Relaxed point defects in Li4Mg2GeSi3Te4S8 (P1)

Each is one defect in a periodic cell, named by the atoms that it adds and removes. Nearby atoms may have rearranged, and its site needn't be the most stable one. Unless it was free, the lattice is the bulk crystal's, which may come from another functional.

Mg in place of one Te atom (Ge3Li12Mg7S24Si9Te11, charge +4), loosely relaxed in r2SCAN:
66
Lattice="-8.3971 -6.4899 0.0004 -2.5108 3.2492 -12.249 3.3282 -12.9833 0.0034" pbc="T T T"
Mg 0.675 -9.792 -12.228
Mg -4.063 -3.381 -12.204
S -5.956 -12.235 -12.027
S -4.143 -5.819 -12.022
S -3.144 0.812 -12.008
Li -2.733 -8.866 -10.456
Ge -5.255 -6.616 -10.319
Te -0.999 -5.862 -10.321
Ge -2.397 -0.263 -10.324
S -6.755 -15.362 -10.161
Ge -6.957 -13.164 -10.222
S -5.149 -8.833 -10.24
Li -7.8 -3.081 -10.186
Li -0.702 -3.059 -10.188
S -3.027 -2.367 -10.212
Te -7.89 -5.922 -10.15
S -1.833 -8.759 -8.156
Te -5.884 -12.087 -8.071
Li -4.231 -2.707 -8.063
S -6.747 -2.234 -8.129
Li 0.552 -9.359 -7.969
Si -1.879 -6.631 -8.047
Te -4.291 -5.741 -8.047
Li -5.961 -9.012 -7.917
S -8.374 -8.777 -7.932
Te -2.519 0.635 -7.908
Si -8.506 -6.677 -7.781
Si -3.791 -13.252 -7.619
S -2.442 -12.311 -6.427
S -0.814 -5.854 -6.43
S -7.387 -5.826 -6.26
Mg -2.733 -9.828 -6.117
Mg -7.763 -3.44 -6.087
Mg -0.988 -3.437 -5.995
S -6.683 -15.516 -5.85
S -3.299 -2.622 -5.852
S -4.978 -9.024 -5.732
S -3.067 -15.684 -4.159
Li -3.055 -13.229 -4.168
Te 0.965 -12.331 -4.191
Si 0.664 -9.787 -4.201
S -1.379 -9.223 -4.174
Li -1.264 -6.787 -4.216
Si -4.374 -3.357 -4.237
Te -5.84 -12.323 -4.149
Si -6.035 -9.8 -4.108
Te -4.072 -5.892 -4.092
S -8.055 -9.142 -4.038
Li -7.914 -6.682 -4.033
Li -4.261 -16.282 -2.139
S -2.2 -12.425 -2.052
Te -3.201 -2.55 -2.121
Si -0.159 -12.964 -1.991
Li -2.181 -9.96 -1.979
S -0.498 -5.917 -2.026
Si -6.862 -13.031 -1.946
Te 1.547 -9.075 -1.929
Si -5.037 -6.665 -1.892
Li -0.278 -3.541 -1.886
Te -5.032 -9.166 -1.827
S -6.957 -5.719 -1.764
Mg -5.095 -3.956 -0.579
S -5.844 -12.313 -0.255
S 0.889 -12.26 -0.336
Mg -3.522 -13.001 -0.072
S -4.008 -6.026 -0.075

Mg in place of one Te atom (Ge3Li12Mg7S24Si9Te11, charge -2), loosely relaxed in r2SCAN:
66
Lattice="-8.3971 -6.4899 0.0004 -2.5108 3.2492 -12.249 3.3282 -12.9833 0.0034" pbc="T T T"
Mg -5.771 -9.918 -12.235
Mg -4.256 -3.481 -12.154
S -2.274 0.557 -12.173
Mg -2.576 2.937 -12.218
S -5.044 -12.195 -12.138
S -4.337 -5.886 -12.025
Mg -3.132 -12.905 -10.979
Ge -7.013 -13.166 -10.7
Ge -3.769 -0.092 -10.595
Li -2.568 -8.314 -10.402
Te -7.795 -5.927 -10.313
S -3.359 -2.349 -10.257
S -6.776 -15.515 -10.246
S -4.985 -8.837 -10.167
Ge -5.306 -6.622 -10.167
Li -7.841 -3.13 -10.157
Li -1.042 -2.907 -10.249
Te -1.301 -5.697 -10.034
Si -3.698 -13.077 -8.384
Te -6.187 -12.446 -8.184
Te -2.735 0.658 -8.167
Li -6.106 -9.595 -8.073
Li 0.61 -9.237 -8.087
S -8.475 -8.74 -8.058
Si -8.729 -6.614 -8.052
Li -4.461 -2.866 -8.142
S -6.827 -2.29 -8.137
S -1.817 -8.64 -8.008
Si -2.007 -6.509 -7.855
Te -4.483 -5.836 -7.819
S -2.711 -12.29 -6.602
S -7.782 -5.778 -6.364
Mg -4.436 -16.322 -6.169
Mg -2.74 -9.928 -6.154
S -0.988 -5.757 -6.17
Mg -1.034 -3.338 -6.085
S -5.024 -9.062 -5.864
S -3.357 -2.556 -5.927
S -6.712 -15.475 -5.823
Li -2.913 -13.251 -4.384
Si 0.725 -9.805 -4.167
Si -5.992 -9.748 -4.158
Si -4.312 -3.304 -4.237
S -3.033 -15.726 -4.136
Te -5.743 -12.291 -4.067
Te 0.984 -12.339 -4.139
S -1.344 -9.279 -4.118
S -8.039 -9.168 -4.104
Li -1.281 -6.837 -4.066
Li -7.966 -6.711 -4.115
Te -4.052 -5.846 -4.017
Te -3.061 -2.558 -2.175
S -2.124 -12.457 -2.085
Si -0.087 -13.035 -1.951
Li -2.204 -10.036 -1.965
Te -4.917 -8.996 -1.961
Li -0.372 -3.597 -1.987
Si -6.736 -13.081 -1.853
Te 1.812 -9.124 -1.948
S -0.406 -6.044 -1.912
S -7.156 -5.848 -1.9
Li -3.645 -16.354 -1.823
Si -5.127 -6.438 -1.797
S -5.664 -12.5 -0.154
S 0.904 -12.532 -0.182
S -4.073 -5.795 -0.055

Mg in place of one Te atom (Ge3Li12Mg7S24Si9Te11, charge +3, atomic moments summing to 0.6 μB), loosely relaxed in r2SCAN:
66
Lattice="-8.3971 -6.4899 0.0004 -2.5108 3.2492 -12.249 3.3282 -12.9833 0.0034" pbc="T T T"
Mg 0.638 -9.844 -12.226
Mg -4.078 -3.4 -12.219
S -5.944 -12.226 -12.025
S -4.094 -5.826 -12.016
S -3.321 0.824 -11.995
Li -2.699 -8.838 -10.407
Ge -2.329 -0.308 -10.42
Ge -5.199 -6.554 -10.263
Te -0.977 -5.866 -10.291
S -6.731 -15.376 -10.187
Ge -6.938 -13.179 -10.223
S -5.093 -8.794 -10.203
Te -7.781 -5.947 -10.234
Li -7.779 -3.146 -10.187
Li -0.877 -3.034 -10.188
S -3.202 -2.377 -10.223
Te -5.85 -12.08 -8.088
S -1.761 -8.76 -8.115
Li -4.237 -2.715 -8.061
S -6.753 -2.248 -8.12
Li 0.6 -9.458 -7.994
S -8.421 -8.763 -7.977
Si -1.81 -6.63 -7.994
Te -4.194 -5.747 -7.984
Te -2.55 0.629 -7.962
Li -6.01 -8.971 -7.942
Si -8.543 -6.643 -7.871
Si -3.78 -13.266 -7.609
S -2.434 -12.323 -6.413
S -0.732 -5.838 -6.387
S -7.389 -5.835 -6.329
Mg -2.716 -9.836 -6.114
Mg -7.784 -3.465 -6.104
Mg -0.987 -3.414 -6.017
S -6.694 -15.522 -5.848
S -4.979 -9.045 -5.775
S -3.304 -2.61 -5.843
S -3.093 -15.685 -4.178
Li -3.034 -13.231 -4.151
Te 0.919 -12.344 -4.17
Si 0.663 -9.796 -4.194
S -1.384 -9.224 -4.152
Li -1.267 -6.779 -4.2
Si -4.393 -3.341 -4.236
Te -5.807 -12.322 -4.146
Si -6.03 -9.795 -4.133
S -8.05 -9.14 -4.052
Li -7.933 -6.673 -4.094
Te -4.098 -5.882 -4.106
Li -4.244 -16.276 -2.132
Te -3.21 -2.551 -2.123
Si -0.166 -12.954 -1.951
S -2.217 -12.436 -2.013
S -0.485 -5.892 -2.027
Si -6.854 -13.019 -1.944
Li -2.178 -9.969 -1.943
Te -5.042 -9.161 -1.857
Te 1.564 -9.064 -1.931
Si -5.069 -6.657 -1.907
S -6.992 -5.726 -1.77
Li -0.236 -3.493 -1.833
Mg -5.076 -3.951 -0.555
S 0.875 -12.216 -0.312
S -5.862 -12.333 -0.227
S -4.025 -6.041 -0.101
Mg -3.521 -12.971 0

Mg in place of one Te atom (Ge3Li12Mg7S24Si9Te11, charge -1, atomic moments summing to 0.6 μB), relaxed in r2SCAN:
66
Lattice="-8.3971 -6.4899 0.0004 -2.5108 3.2492 -12.249 3.3282 -12.9833 0.0034" pbc="T T T"
Mg -5.852 -9.898 -12.226
Mg -4.264 -3.473 -12.186
Mg -2.593 2.986 -12.229
S -2.274 0.613 -12.133
S -5.332 -12.271 -12.021
S -4.268 -5.89 -12.03
Mg -3.191 -12.993 -11.066
Ge -3.786 -0.09 -10.597
Li -2.62 -8.383 -10.431
Ge -6.914 -13.108 -10.336
Te -7.779 -5.928 -10.341
Li -1.046 -2.864 -10.283
S -3.368 -2.351 -10.282
S -6.784 -15.414 -10.239
S -5.018 -8.837 -10.17
Ge -5.289 -6.61 -10.196
Te -1.168 -5.757 -10.182
Li -7.828 -3.137 -10.142
Si -3.625 -13.091 -8.388
Te -2.722 0.642 -8.167
Li 0.609 -9.379 -8.066
S -8.487 -8.751 -8.082
S -1.779 -8.667 -8.074
Si -8.704 -6.62 -8.072
Li -4.414 -2.791 -8.124
S -6.803 -2.299 -8.127
Li -6.109 -9.522 -8.038
Te -6.065 -12.413 -7.943
Si -1.914 -6.542 -7.942
Te -4.35 -5.775 -7.899
S -2.607 -12.281 -6.642
S -7.704 -5.801 -6.407
S -0.94 -5.765 -6.253
Mg -4.42 -16.346 -6.161
Mg -2.727 -9.918 -6.18
Mg -1.026 -3.339 -6.088
S -5.001 -9.034 -5.856
S -3.339 -2.556 -5.858
S -6.71 -15.519 -5.838
Li -2.892 -13.234 -4.404
Si 0.709 -9.818 -4.178
Si -5.988 -9.735 -4.16
Li -7.967 -6.713 -4.152
Si -4.332 -3.311 -4.192
S -3.046 -15.714 -4.128
Te -5.736 -12.275 -4.078
Te 0.95 -12.349 -4.127
S -1.356 -9.285 -4.136
S -8.041 -9.17 -4.112
Li -1.286 -6.831 -4.115
Te -4.079 -5.837 -4.013
S -2.151 -12.486 -2.05
Li -2.219 -10.04 -1.969
Te 1.766 -9.121 -1.953
Li -0.377 -3.557 -1.959
Te -3.148 -2.589 -2.043
Li -3.764 -16.378 -1.868
Si -6.772 -13.071 -1.887
Si -0.109 -13.045 -1.934
Te -4.939 -9.005 -1.936
S -0.433 -6.013 -1.949
S -7.177 -5.855 -1.92
Si -5.15 -6.45 -1.807
S -5.712 -12.47 -0.185
S 0.892 -12.512 -0.181
S -4.095 -5.803 -0.053

Mg in place of one Si atom (Ge3Li12Mg7S24Si8Te12, charge -2), loosely relaxed in r2SCAN:
66
Lattice="-8.3971 -6.4899 0.0004 -2.5108 3.2492 -12.249 3.3282 -12.9833 0.0034" pbc="T T T"
S -5.823 -12.342 -12.07
S -4.093 -5.796 -12.05
S -2.353 0.687 -12.031
Ge -6.859 -13.101 -10.292
Te -2.642 -12.316 -10.301
Li -2.689 -9.375 -10.33
S -5.065 -8.844 -10.285
Ge -5.145 -6.602 -10.292
Te -7.615 -5.773 -10.319
Te -0.941 -5.784 -10.257
Li -7.721 -2.854 -10.285
Li -1.034 -2.861 -10.291
S -3.406 -2.345 -10.294
Ge -3.472 -0.109 -10.319
S -6.783 -15.334 -10.237
S -8.346 -8.719 -8.173
Li -6.02 -9.388 -8.108
Li 0.589 -9.416 -8.098
S -1.772 -8.753 -8.106
Si -8.475 -6.599 -8.077
Li -4.332 -2.856 -8.071
S -6.762 -2.249 -8.084
Te -2.485 0.7 -8.055
Si -3.443 -13.109 -8.023
Te -5.857 -12.285 -8.03
Si -1.79 -6.619 -8.012
Te -4.198 -5.803 -8.003
S -7.544 -5.757 -6.408
S -0.768 -5.844 -6.368
S -2.481 -12.304 -6.348
Mg -1.032 -3.372 -6.216
Mg -2.715 -9.879 -6.099
S -3.174 -2.5 -6.123
Mg -4.476 -16.284 -6.047
S -6.831 -15.586 -5.913
S -5.032 -9.164 -5.908
Mg -4.395 -3.233 -4.268
Si -6.036 -9.826 -4.19
Si 0.635 -9.821 -4.185
S -8.073 -9.228 -4.198
Li -8.02 -6.756 -4.205
Li -1.404 -6.771 -4.152
S -3.362 -15.607 -4.09
Li -3.033 -13.3 -4.128
Te -5.811 -12.356 -4.112
Te 0.873 -12.341 -4.09
S -1.417 -9.23 -4.113
Te -4.055 -5.987 -4.104
Li -3.948 -16.529 -2.02
Te 1.622 -9.097 -1.956
Si -5.131 -6.628 -1.982
S -7.193 -6.022 -2.002
S -0.502 -5.901 -2.005
Li -0.573 -3.414 -1.971
Si -6.88 -13.059 -1.925
S -2.144 -12.43 -1.95
Li -2.256 -10.006 -1.933
Te -5.066 -9.2 -1.923
Si -0.093 -13.077 -1.829
Te -3.256 -2.546 -1.817
S -5.844 -12.41 -0.218
S 0.926 -12.197 -0.2
S -4.183 -5.923 -0.233
Mg -3.514 -13.169 -0.05
Mg -1.861 -6.631 -0.062
Mg -0.153 -0.155 -0.034

Mg in place of one Si atom (Ge3Li12Mg7S24Si8Te12, charge -1, atomic moments summing to 0.6 μB), relaxed in r2SCAN:
66
Lattice="-8.3971 -6.4899 0.0004 -2.5108 3.2492 -12.249 3.3282 -12.9833 0.0034" pbc="T T T"
S -5.814 -12.336 -12.056
S -4.094 -5.803 -12.037
S -2.351 0.694 -12.027
Ge -6.86 -13.096 -10.284
Te -2.629 -12.306 -10.296
Li -2.697 -9.354 -10.339
S -5.074 -8.835 -10.272
Ge -5.165 -6.598 -10.288
Te -7.631 -5.767 -10.314
Te -0.941 -5.795 -10.286
Li -1.011 -2.856 -10.298
Li -7.717 -2.847 -10.289
S -3.388 -2.347 -10.295
Ge -3.466 -0.115 -10.317
S -6.776 -15.331 -10.227
S -8.332 -8.719 -8.16
Li 0.576 -9.435 -8.1
Li -5.987 -9.347 -8.065
S -1.777 -8.753 -8.117
Si -8.473 -6.599 -8.067
Li -4.34 -2.84 -8.096
S -6.759 -2.251 -8.092
Si -3.463 -13.113 -8.033
Te -5.86 -12.275 -8.018
Si -1.785 -6.619 -8.035
Te -4.186 -5.788 -8.005
Te -2.502 0.659 -8.029
S -2.485 -12.301 -6.369
S -0.757 -5.853 -6.386
S -7.534 -5.744 -6.406
Mg -0.968 -3.389 -6.208
Mg -4.504 -16.275 -6.069
Mg -2.709 -9.877 -6.111
S -3.174 -2.616 -6.099
S -6.852 -15.577 -5.916
S -4.999 -9.056 -5.835
Mg -4.502 -3.2 -4.275
Si -6.037 -9.814 -4.168
Si 0.63 -9.829 -4.191
S -8.07 -9.205 -4.176
Li -1.34 -6.807 -4.178
Li -8.042 -6.738 -4.214
S -3.431 -15.581 -4.085
Li -3.071 -13.272 -4.145
Te 0.871 -12.365 -4.12
Te -5.816 -12.346 -4.141
S -1.424 -9.254 -4.109
Te -4.04 -5.973 -4.065
Li -3.973 -16.512 -2
S -2.149 -12.465 -1.968
Te 1.613 -9.105 -1.956
S -7.193 -6.009 -2.009
S -0.505 -5.909 -2.021
Li -0.548 -3.43 -1.961
Si -6.879 -13.06 -1.945
Si -0.105 -13.105 -1.876
Li -2.224 -10.035 -1.92
Te -5.036 -9.181 -1.926
Si -5.151 -6.629 -1.921
Te -3.26 -2.614 -1.82
S -5.842 -12.394 -0.247
S 0.915 -12.257 -0.233
S -4.15 -5.881 -0.235
Mg -1.835 -6.639 -0.058
Mg -3.515 -13.168 -0.041
Mg -0.137 -0.149 -0.022

Mg in place of one Ge atom (Ge2Li12Mg7S24Si9Te12, charge -2), relaxed in r2SCAN:
66
Lattice="-8.3971 -6.4899 0.0004 -2.5108 3.2492 -12.249 3.3282 -12.9833 0.0034" pbc="T T T"
Mg -6.058 -9.901 -12.241
Mg -4.322 -3.472 -12.199
S -2.341 0.762 -12.23
S -5.906 -12.312 -12.094
S -4.177 -5.908 -12.096
Mg -3.418 -0.224 -10.398
S -6.785 -15.335 -10.286
Ge -6.882 -13.11 -10.292
Li -2.73 -9.411 -10.269
Ge -5.222 -6.629 -10.299
Te -7.691 -5.813 -10.268
Te -0.953 -5.768 -10.268
Li -7.72 -2.855 -10.309
Li -1.08 -2.849 -10.26
Te -2.674 -12.18 -10.231
S -5.11 -8.869 -10.232
S -3.401 -2.596 -10.217
Si -3.51 -13.047 -8.086
Li 0.707 -9.471 -8.072
Li -6.09 -9.427 -8.069
S -8.416 -8.698 -8.072
S -1.675 -8.742 -8.103
Li -4.406 -2.909 -8.123
S -6.784 -2.214 -8.102
Te -5.97 -12.338 -7.98
Si -8.547 -6.55 -7.967
Si -1.799 -6.616 -8.037
Te -4.218 -5.886 -8
Te -2.485 0.699 -7.934
S -7.399 -5.784 -6.364
S -2.577 -12.304 -6.339
S -0.863 -5.79 -6.346
Mg -2.694 -9.883 -6.159
Mg -1.035 -3.35 -6.155
Mg -7.724 -3.373 -6.141
S -5 -9.071 -5.902
S -3.34 -2.559 -5.896
S -6.682 -15.501 -5.841
Li -3.033 -13.246 -4.167
Si -6.011 -9.777 -4.21
Si 0.686 -9.793 -4.199
S -8.062 -9.205 -4.176
S -1.371 -9.215 -4.159
Li -1.348 -6.761 -4.165
Li -8.045 -6.737 -4.214
Si -4.317 -3.267 -4.187
S -3.049 -15.687 -4.149
Te -5.815 -12.32 -4.12
Te 0.851 -12.336 -4.133
Te -4.098 -5.807 -4.129
S -7.195 -5.902 -2.054
Li -3.925 -16.471 -1.993
S -2.211 -12.476 -1.98
Li -2.244 -10.033 -1.999
Te -4.956 -9.063 -2.026
Te 1.704 -9.091 -1.979
S -0.524 -5.98 -1.992
Li -0.457 -3.482 -1.952
Te -3.275 -2.59 -1.973
Si -6.876 -13.034 -1.916
Si -0.146 -13.029 -1.897
Si -5.166 -6.524 -1.941
S -4.132 -5.861 -0.255
S -5.854 -12.335 -0.234
S 0.861 -12.299 -0.224
Mg -0.147 -0.192 -0.078

Mg in place of one Ge atom (Ge2Li12Mg7S24Si9Te12, charge -1, atomic moments summing to 0.6 μB), relaxed in r2SCAN:
66
Lattice="-8.3971 -6.4899 0.0004 -2.5108 3.2492 -12.249 3.3282 -12.9833 0.0034" pbc="T T T"
Mg -4.317 -3.518 -12.225
S -2.383 0.78 -12.187
S -4.187 -5.946 -12.085
S -5.744 -12.317 -11.99
Mg -3.434 -0.348 -10.452
S -6.782 -15.342 -10.267
Ge -6.874 -13.118 -10.264
Li -2.747 -9.266 -10.309
Ge -5.25 -6.626 -10.285
Te -7.731 -5.812 -10.327
Te -0.946 -5.789 -10.298
Li -7.726 -2.891 -10.326
Li -1.076 -2.9 -10.278
S -5.14 -8.865 -10.22
S -3.409 -2.675 -10.212
Te -2.603 -12.104 -10.148
Li -6.123 -9.389 -8.053
Li 0.677 -9.449 -8.063
S -8.469 -8.693 -8.09
S -1.695 -8.734 -8.111
Si -1.818 -6.607 -8.056
Li -4.403 -2.928 -8.099
S -6.783 -2.195 -8.121
Si -3.548 -13.047 -8.031
Te -5.983 -12.325 -7.953
Si -8.596 -6.552 -8.033
Te -4.243 -5.878 -7.985
Te -2.589 0.689 -7.916
S -2.539 -12.279 -6.352
S -7.493 -5.771 -6.41
S -0.863 -5.785 -6.375
Mg -4.397 -16.336 -6.138
Mg -2.694 -9.847 -6.141
Mg -1.042 -3.349 -6.144
S -6.684 -15.501 -5.852
S -5.005 -9.065 -5.9
S -3.341 -2.553 -5.877
Li -3.041 -13.255 -4.182
Te 0.875 -12.332 -4.164
Si -6.012 -9.775 -4.208
Si 0.703 -9.791 -4.197
S -8.061 -9.193 -4.174
Li -8.01 -6.729 -4.213
Li -1.325 -6.748 -4.171
Si -4.323 -3.291 -4.184
S -3.049 -15.697 -4.142
Te -5.808 -12.317 -4.119
S -1.349 -9.208 -4.145
Te -4.102 -5.826 -4.136
S -2.21 -12.495 -2.007
Li -2.249 -10.049 -2.002
Te -4.962 -9.065 -2.019
Te 1.741 -9.094 -1.976
S -0.506 -5.978 -1.984
S -7.184 -5.887 -2.034
Li -0.403 -3.49 -1.952
Te -3.261 -2.595 -1.98
Li -3.844 -16.446 -1.934
Si -6.861 -13.043 -1.918
Si -0.151 -13.047 -1.938
Si -5.158 -6.524 -1.935
S 0.861 -12.289 -0.279
S -4.108 -5.86 -0.253
S -5.835 -12.359 -0.231
Mg -0.148 -0.159 -0.075
Mg -3.527 -13.156 0.002

Si in place of one S atom (Ge3Li12Mg6S23Si10Te12, charge -2), loosely relaxed in r2SCAN:
66
Lattice="-8.3971 -6.4899 0.0004 -2.5108 3.2492 -12.249 3.3282 -12.9833 0.0034" pbc="T T T"
Mg -4.323 -3.371 -12.197
Mg -2.656 3.036 -12.217
S -4.147 -5.791 -12.061
Si -5.546 -12.346 -12.031
S -2.445 0.659 -12.048
Te -3.295 -12.344 -10.681
Ge -6.837 -13.137 -10.277
Li -2.776 -9.465 -10.318
Ge -5.187 -6.548 -10.27
Li -7.85 -2.875 -10.318
Li -1.038 -2.797 -10.253
Ge -3.725 0.001 -10.25
S -5.091 -8.772 -10.237
Te -7.669 -5.788 -10.228
Te -0.948 -5.755 -10.245
S -3.376 -2.33 -10.249
S -6.894 -15.421 -10.146
Si -3.725 -13.062 -8.217
S -6.806 -2.218 -8.176
Li -6.053 -9.54 -8.098
S -8.35 -8.731 -8.05
S -1.746 -8.74 -8.121
Si -1.823 -6.602 -8.061
Li -4.39 -2.809 -8.136
Li 0.633 -9.494 -7.987
Te -4.207 -5.771 -7.987
Si -8.432 -6.587 -7.928
Te -2.38 0.638 -7.871
Te -6.129 -12.456 -7.822
S -2.519 -12.267 -6.659
S -7.331 -5.806 -6.303
S -0.897 -5.821 -6.332
Mg -2.707 -9.875 -6.171
Mg -7.697 -3.389 -6.182
Mg -1.004 -3.381 -6.149
S -5.003 -9.072 -5.896
S -3.305 -2.562 -5.906
S -6.651 -15.523 -5.829
Li -2.901 -13.187 -4.333
S -3.025 -15.658 -4.194
Si -6.002 -9.8 -4.206
Si 0.731 -9.799 -4.174
S -1.337 -9.242 -4.164
Li -8.04 -6.785 -4.197
Li -1.338 -6.789 -4.156
Si -4.306 -3.271 -4.212
Te -5.78 -12.333 -4.116
Te 0.9 -12.336 -4.135
S -8.06 -9.245 -4.144
Te -4.097 -5.814 -4.1
S -2.175 -12.392 -2.054
Li -3.802 -16.578 -2.049
Li -2.181 -9.967 -1.962
Te -4.943 -9.094 -2.014
S -7.229 -6.022 -2.016
S -0.494 -5.991 -1.998
Te -3.247 -2.567 -2.018
Si -6.835 -13.033 -1.902
Si -0.14 -13.003 -1.918
Te 1.782 -9.096 -1.949
Si -5.174 -6.56 -1.924
Li -0.451 -3.515 -1.902
S -5.844 -12.292 -0.231
S 0.871 -12.324 -0.223
S -4.162 -5.885 -0.233
Mg -3.501 -13.077 -0.006

Si in place of one Te atom (Ge3Li12Mg6S24Si10Te11, charge -2), loosely relaxed in r2SCAN:
66
Lattice="-8.3971 -6.4899 0.0004 -2.5108 3.2492 -12.249 3.3282 -12.9833 0.0034" pbc="T T T"
Mg -4.362 -3.418 -12.158
Mg -2.756 3.053 -12.247
S -2.434 0.624 -12.067
S -4.135 -5.828 -12.019
Ge -6.74 -13.073 -10.619
S -6.846 -15.384 -10.271
Li -2.669 -9.326 -10.348
S -5.095 -8.945 -10.331
Ge -5.18 -6.703 -10.297
Te -7.661 -5.884 -10.266
Li -0.952 -2.951 -10.267
Li -7.832 -2.917 -10.283
Ge -3.454 -0.131 -10.273
Te -2.59 -12.301 -10.249
Te -0.928 -5.794 -10.155
S -3.34 -2.37 -10.18
S -6.718 -2.262 -8.152
Te -5.932 -12.393 -8.075
Li -6.047 -9.527 -8.087
Li 0.625 -9.213 -8.091
S -1.783 -8.754 -8.068
Si -3.522 -13.103 -8.028
S -8.425 -8.795 -8.039
Si -8.501 -6.669 -8.008
Si -1.842 -6.611 -8.004
Te -4.295 -5.896 -7.971
Li -4.351 -2.918 -7.981
Te -2.483 0.686 -8.001
S -2.511 -12.313 -6.356
S -7.525 -5.835 -6.355
S -0.885 -5.825 -6.299
Mg -7.757 -3.399 -6.226
Mg -2.753 -9.884 -6.086
Mg -1.049 -3.394 -6.048
S -6.698 -15.53 -5.893
S -5.083 -9.098 -5.819
S -3.324 -2.581 -5.778
S -3.175 -15.679 -4.277
Li -3.099 -13.243 -4.173
Te 0.912 -12.317 -4.18
Si 0.703 -9.801 -4.213
S -1.334 -9.146 -4.175
Te -5.896 -12.34 -4.114
Si -6.099 -9.805 -4.122
Li -8.066 -6.748 -4.136
Li -1.385 -6.696 -4.079
Te -4.16 -5.746 -4.057
S -8.154 -9.216 -4.03
Si -4.412 -3.142 -4.033
S -2.192 -12.155 -2.171
Li -3.85 -16.454 -2.101
Si -0.239 -13.062 -2.015
Li -2.201 -9.814 -1.985
Te -5.008 -9.07 -1.953
Te 1.709 -9.113 -1.971
Si -6.834 -13.071 -1.87
Si -5.19 -6.523 -1.885
S -7.245 -5.956 -1.949
S -0.487 -5.97 -1.867
Si -3.634 -2.422 -1.918
Li -1.013 -3.493 -1.809
S -2.174 -15.469 -0.736
Mg -3.244 -13.291 -0.291
S 0.815 -12.297 -0.321
S -5.662 -12.553 -0.211
S -4.165 -5.892 -0.165

Si in place of one Te atom (Ge3Li12Mg6S24Si10Te11, charge -1, atomic moments summing to 0.4 μB), loosely relaxed in r2SCAN:
66
Lattice="-8.3971 -6.4899 0.0004 -2.5108 3.2492 -12.249 3.3282 -12.9833 0.0034" pbc="T T T"
Mg 0.6 -9.879 -12.207
Mg -4.38 -3.403 -12.164
S -2.534 0.673 -12.064
S -4.137 -5.805 -12.006
Ge -6.72 -13.077 -10.522
Li -2.687 -9.316 -10.302
S -5.097 -8.918 -10.312
Ge -5.19 -6.674 -10.284
Te -7.674 -5.868 -10.273
Li -0.985 -2.985 -10.264
Li -7.813 -2.902 -10.288
Ge -3.505 -0.135 -10.261
S -6.826 -15.396 -10.218
Te -2.622 -12.281 -10.202
Te -0.916 -5.821 -10.158
S -3.371 -2.364 -10.189
S -6.707 -2.262 -8.161
Li -6.041 -9.531 -8.076
Li 0.605 -9.319 -8.078
S -8.427 -8.808 -8.065
S -1.779 -8.764 -8.066
Si -3.546 -13.11 -7.992
Te -5.949 -12.394 -7.984
Si -8.521 -6.683 -8.03
Si -1.843 -6.625 -8.011
Te -4.291 -5.881 -7.962
Li -4.347 -2.917 -7.976
Te -2.515 0.658 -7.989
S -7.551 -5.85 -6.372
S -2.487 -12.331 -6.346
S -0.877 -5.832 -6.315
Mg -7.777 -3.419 -6.277
Mg -2.728 -9.903 -6.092
Mg -1.035 -3.415 -6.084
S -6.704 -15.542 -5.888
S -5.039 -9.084 -5.826
S -3.306 -2.573 -5.75
S -3.177 -15.724 -4.312
Li -3.087 -13.253 -4.175
Te 0.916 -12.332 -4.16
Si 0.701 -9.803 -4.209
S -1.33 -9.152 -4.171
Li -8.043 -6.754 -4.152
Te -5.869 -12.356 -4.115
Si -6.045 -9.812 -4.145
S -8.106 -9.223 -4.084
Li -1.321 -6.72 -4.118
Te -4.13 -5.796 -4.06
Si -4.439 -3.249 -4.102
Li -3.946 -16.496 -2.167
S -2.196 -12.105 -2.152
Si -0.228 -12.935 -1.974
Li -2.198 -9.755 -1.974
Te 1.709 -9.131 -1.968
S -7.251 -5.968 -1.955
Si -3.987 -2.256 -1.998
Si -6.809 -13.095 -1.873
Te -5.013 -9.074 -1.94
Si -5.196 -6.524 -1.881
S -0.472 -6.023 -1.889
Li -0.364 -3.63 -1.897
S -2.348 -15.42 -0.757
Mg -3.294 -13.182 -0.251
S 0.821 -12.283 -0.27
S -5.697 -12.52 -0.197
S -4.163 -5.817 -0.198

Si in place of one Li atom (Ge3Li11Mg6S24Si10Te12, charge +3), loosely relaxed in r2SCAN:
66
Lattice="-8.3971 -6.4899 0.0004 -2.5108 3.2492 -12.249 3.3282 -12.9833 0.0034" pbc="T T T"
Mg -4.261 -3.325 -12.225
S -6.808 -2.582 -12.175
S -5.719 -12.243 -12.046
S -4.081 -5.734 -12.034
S -2.396 0.633 -12.014
Te -2.641 -12.241 -10.461
Te -0.944 -5.985 -10.405
S -6.552 -15.434 -10.298
Ge -6.812 -12.968 -10.319
Li -2.805 -9.304 -10.311
S -5.209 -8.723 -10.252
Ge -5.07 -6.512 -10.26
Te -7.739 -5.731 -10.323
Si -7.815 -3.103 -10.302
Li -1.07 -2.959 -10.324
Ge -3.493 -0.097 -10.256
S -3.418 -2.327 -10.187
S -6.869 -2.35 -8.454
Si -3.558 -13.032 -8.275
S -8.469 -8.673 -8.179
S -1.711 -8.806 -8.139
Si -1.742 -6.676 -8.072
Li -4.345 -2.968 -8.069
Te -5.955 -12.347 -7.966
Li 0.648 -9.42 -7.982
Li -6.077 -9.256 -8.003
Si -8.612 -6.577 -7.964
Te -4.144 -5.825 -7.957
Te -2.596 0.699 -7.925
S -2.518 -12.5 -6.558
S -7.447 -5.813 -6.419
S -0.751 -5.811 -6.447
Mg -2.685 -9.992 -6.165
Mg -1.004 -3.37 -6.153
Mg -4.467 -16.422 -6.089
S -6.686 -15.512 -5.86
S -4.944 -9.081 -5.856
S -3.338 -2.657 -5.895
S -3.059 -15.717 -4.202
Li -3.026 -13.264 -4.205
Si -6.009 -9.771 -4.19
Si 0.693 -9.805 -4.189
S -1.365 -9.267 -4.199
S -8.051 -9.175 -4.183
Li -1.215 -6.823 -4.238
Li -8.022 -6.735 -4.178
Si -4.335 -3.301 -4.175
Te -5.802 -12.299 -4.105
Te 0.918 -12.334 -4.127
Te -4.053 -5.84 -3.886
Li -3.939 -16.394 -1.983
S -2.203 -12.421 -2.027
Li -2.162 -9.969 -1.976
Te 1.692 -9.07 -1.965
S -0.539 -5.939 -2.021
Li -0.491 -3.495 -1.998
Te -3.296 -2.577 -1.989
Si -6.886 -13.021 -1.918
Si -0.166 -13.026 -1.93
Te -5.035 -9.089 -1.896
S -7.288 -5.891 -1.931
Si -5.309 -6.583 -1.835
S -5.886 -12.32 -0.214
S 0.824 -12.316 -0.22
Mg -3.564 -13.058 -0.066
Mg -0.269 -0.262 -0.087
